Relaxed structures: Mg2ZnN2

Hydrostatic pressure was applied to Mg2ZnN2. The atoms and the lattice relaxed at each pressure.

Mg2ZnN2 (I4/mmm), at 4 GPa, relaxed in r2SCAN (VASP):
{"group": "I4/mmm", "cell": {"a": 3.083, "c": 12.076}, "sites": [["Mg", "4e", 0, 0, 0.3279], ["N", "4e", 0, 0, 0.151], ["Zn", "2a", 0, 0, 0]]}

Mg2ZnN2 (I4/mmm), at 4 GPa, relaxed in PBEsol (VASP):
{"group": "I4/mmm", "cell": {"a": 3.086, "c": 12.05}, "sites": [["Mg", "4e", 0, 0, 0.3285], ["N", "4e", 0, 0, 0.151], ["Zn", "2a", 0, 0, 0]]}

Mg2ZnN2 (I4/mmm), at 8 GPa, relaxed in r2SCAN (VASP):
{"group": "I4/mmm", "cell": {"a": 3.05, "c": 11.999}, "sites": [["Mg", "4e", 0, 0, 0.3282], ["N", "4e", 0, 0, 0.1513], ["Zn", "2a", 0, 0, 0]]}

Mg2ZnN2 (I4/mmm), at 8 GPa, relaxed in PBEsol (VASP):
{"group": "I4/mmm", "cell": {"a": 3.052, "c": 11.971}, "sites": [["Mg", "4e", 0, 0, 0.3288], ["N", "4e", 0, 0, 0.1513], ["Zn", "2a", 0, 0, 0]]}

Mg2ZnN2 (I4/mmm), at 12 GPa, relaxed in r2SCAN (VASP):
{"group": "I4/mmm", "cell": {"a": 3.022, "c": 11.93}, "sites": [["Mg", "4e", 0, 0, 0.3284], ["N", "4e", 0, 0, 0.1515], ["Zn", "2a", 0, 0, 0]]}

Mg2ZnN2 (I4/mmm), at 12 GPa, relaxed in PBEsol (VASP):
{"group": "I4/mmm", "cell": {"a": 3.023, "c": 11.897}, "sites": [["Mg", "4e", 0, 0, 0.3291], ["N", "4e", 0, 0, 0.1515], ["Zn", "2a", 0, 0, 0]]}

Mg2ZnN2 (I4/mmm), at 16 GPa, relaxed in r2SCAN (VASP):
{"group": "I4/mmm", "cell": {"a": 2.996, "c": 11.863}, "sites": [["Mg", "4e", 0, 0, 0.3286], ["N", "4e", 0, 0, 0.1517], ["Zn", "2a", 0, 0, 0]]}

Mg2ZnN2 (I4/mmm), at 16 GPa, relaxed in PBEsol (VASP):
{"group": "I4/mmm", "cell": {"a": 2.996, "c": 11.829}, "sites": [["Mg", "4e", 0, 0, 0.3293], ["N", "4e", 0, 0, 0.1518], ["Zn", "2a", 0, 0, 0]]}
